Relaxed structures: GaAs/GaP on In0.0625Al0.9375P(001)

Each layer is strained to the substrate's lattice, and an alloy is one quasirandom cell.

Bulk GaAs, strained in its (001) plane (GaAs), relaxed in r2SCAN+rVV10:
{"group": "I-4m2", "cell": {"a": 3.882, "c": 5.791}, "sites": [["As", "2d", 0, 0.5, 0.75], ["Ga", "2a", 0, 0, 0]]}

A superlattice of the two layers (6 As, 12 Ga and 6 P atoms), relaxed in r2SCAN:
24
Lattice="3.882 0 0 0 3.882 0 0 0 33.537" pbc="T T T"
Ga 0 0 0.702
As 1.941 0 2.151
Ga 1.941 1.941 3.597
As 0 1.941 5.045
Ga 0 0 6.493
As 1.941 0 7.941
Ga 1.941 1.941 9.388
As 0 1.941 10.835
Ga 0 0 12.282
As 1.941 0 13.729
Ga 1.941 1.941 15.177
As 0 1.941 16.622
Ga 0 0 18.07
P 1.941 0 19.416
Ga 1.941 1.941 20.765
P 0 1.941 22.111
Ga 0 0 23.458
P 1.941 0 24.805
Ga 1.941 1.941 26.152
P 0 1.941 27.499
Ga 0 0 28.847
P 1.941 0 30.195
Ga 1.941 1.941 31.543
P 0 1.941 32.893
